Relaxed structures: Fe(110) on CaWO4(112) (scheelite structure)

The metal film is strained to fit the substrate, and the learned potential PET-MAD placed it. DFT then relaxed the substrate's upper half and the film's two nearest planes, with the rest of the film rigid.

The interface (6 Ca, 36 Fe, 24 O and 6 W atoms), relaxed in r2SCAN+rVV10:
72
Lattice="0 6.7313 0 -7.3773 0 0 0 0 27.3868" pbc="T T F"
O -1.74 5.876 5.5
O -1.425 2.145 6.403
O -7.004 4.365 6.609
O -5.85 1.758 6.784
W -7.329 2.727 7.193
W -1.892 6.065 7.193
Ca -3.603 2.586 7.294
Ca -5.668 6.169 7.32
O -3.421 0.295 7.413
O -2.31 4.451 7.883
O -0.388 0.026 7.971
O -5.164 4.043 8.538
O -0.259 2.728 8.974
O -5.17 0.037 9.501
O -3.374 2.286 9.597
O -2.223 6.41 10.017
W -3.689 0.667 10.288
Ca 0 0.667 10.288
W -5.533 4.033 10.288
Ca -1.844 4.033 10.288
O -6.998 5.032 10.647
O -5.809 2.406 10.97
O -4.057 4.667 11.062
O -1.514 1.996 11.642
O -4.003 0.653 12.048
O -1.509 4.732 12.506
O -6.921 0.261 12.635
O -5.829 4.38 13.031
W -7.336 5.341 13.175
W -1.867 1.987 13.414
Ca -5.536 2.062 13.374
Ca -3.626 5.295 13.373
O -3.36 2.945 13.641
O -2.122 0.299 13.987
O -0.346 2.729 14.096
O -0.176 5.501 14.963
Fe -2.295 0.364 16.106
Fe -0.579 2.574 16.124
Fe -3.075 2.645 16.261
Fe -7.098 0.351 16.352
Fe -4.687 0.355 16.398
Fe -6.242 4.818 16.373
Fe -1.455 4.809 16.388
Fe -5.491 2.575 16.478
Fe -3.871 4.867 16.463
Fe -1.417 1.475 18.291
Fe -6.346 1.463 18.407
Fe -3.855 1.49 18.385
Fe -7.158 3.703 18.366
Fe -4.683 3.725 18.43
Fe -2.228 3.711 18.386
Fe -5.494 5.963 18.418
Fe -3.012 5.998 18.39
Fe -0.58 5.963 18.384
Fe -7.14 0.355 20.438
Fe -4.681 0.355 20.438
Fe -2.222 0.355 20.438
Fe -5.5 2.598 20.438
Fe -3.041 2.598 20.438
Fe -0.582 2.598 20.438
Fe -6.32 4.842 20.438
Fe -3.861 4.842 20.438
Fe -1.402 4.842 20.438
Fe -6.32 1.476 22.457
Fe -3.861 1.476 22.457
Fe -1.402 1.476 22.457
Fe -7.14 3.72 22.457
Fe -4.681 3.72 22.457
Fe -2.222 3.72 22.457
Fe -5.5 5.964 22.457
Fe -3.041 5.964 22.457
Fe -0.582 5.964 22.457

The substrate's slab alone (6 Ca, 24 O and 6 W atoms), relaxed in r2SCAN+rVV10:
36
Lattice="0 6.7313 0 -7.3773 0 0 0 0 27.3868" pbc="T T F"
O -1.74 5.876 5.5
O -1.425 2.145 6.403
O -7.004 4.365 6.609
O -5.85 1.758 6.784
W -7.329 2.727 7.193
W -1.892 6.065 7.193
Ca -3.603 2.586 7.294
Ca -5.668 6.169 7.32
O -3.421 0.295 7.413
O -2.31 4.451 7.883
O -0.388 0.026 7.971
O -5.164 4.043 8.538
O -0.259 2.728 8.974
O -5.17 0.037 9.501
O -3.374 2.286 9.597
O -2.223 6.41 10.017
W -3.689 0.667 10.288
Ca 0 0.667 10.288
W -5.533 4.033 10.288
Ca -1.844 4.033 10.288
O -6.985 5.03 10.573
O -5.848 2.418 10.99
O -4.051 4.662 11.074
O -1.585 1.973 11.601
O -4.058 0.657 12.037
O -1.454 4.676 12.603
O -6.912 0.252 12.698
O -5.797 4.41 13.176
Ca -5.618 2.117 13.288
Ca -3.552 5.263 13.256
W -1.892 1.974 13.383
W -7.329 5.369 13.386
O -3.37 2.944 13.791
O -2.22 0.337 13.967
O -0.419 2.557 14.174
O -0.114 5.558 15.078

The strained film alone (36 Fe atoms), relaxed in r2SCAN+rVV10:
36
Lattice="0 6.7313 0 -7.3773 0 0 0 0 27.3868" pbc="T T F"
Fe -6.742 2.133 16.977
Fe -4.283 2.133 16.977
Fe -1.824 2.133 16.977
Fe -5.106 4.372 16.971
Fe -2.647 4.372 16.971
Fe -0.188 4.372 16.971
Fe -5.923 6.619 16.969
Fe -3.464 6.619 16.969
Fe -1.005 6.619 16.969
Fe -5.106 0.997 19.016
Fe -2.647 0.997 19.016
Fe -0.188 0.997 19.016
Fe -5.908 3.243 19.015
Fe -3.449 3.243 19.016
Fe -0.99 3.243 19.016
Fe -6.742 5.486 19.014
Fe -4.283 5.486 19.014
Fe -1.824 5.486 19.014
Fe -6.734 2.109 21.072
Fe -4.275 2.109 21.072
Fe -1.815 2.109 21.072
Fe -5.094 4.353 21.072
Fe -2.635 4.353 21.072
Fe -0.176 4.353 21.072
Fe -5.914 6.596 21.072
Fe -3.455 6.596 21.072
Fe -0.996 6.596 21.072
Fe -5.094 0.987 23.09
Fe -2.635 0.987 23.09
Fe -0.176 0.987 23.09
Fe -5.914 3.231 23.09
Fe -3.455 3.231 23.09
Fe -0.996 3.231 23.09
Fe -6.734 5.474 23.09
Fe -4.275 5.474 23.09
Fe -1.815 5.474 23.09
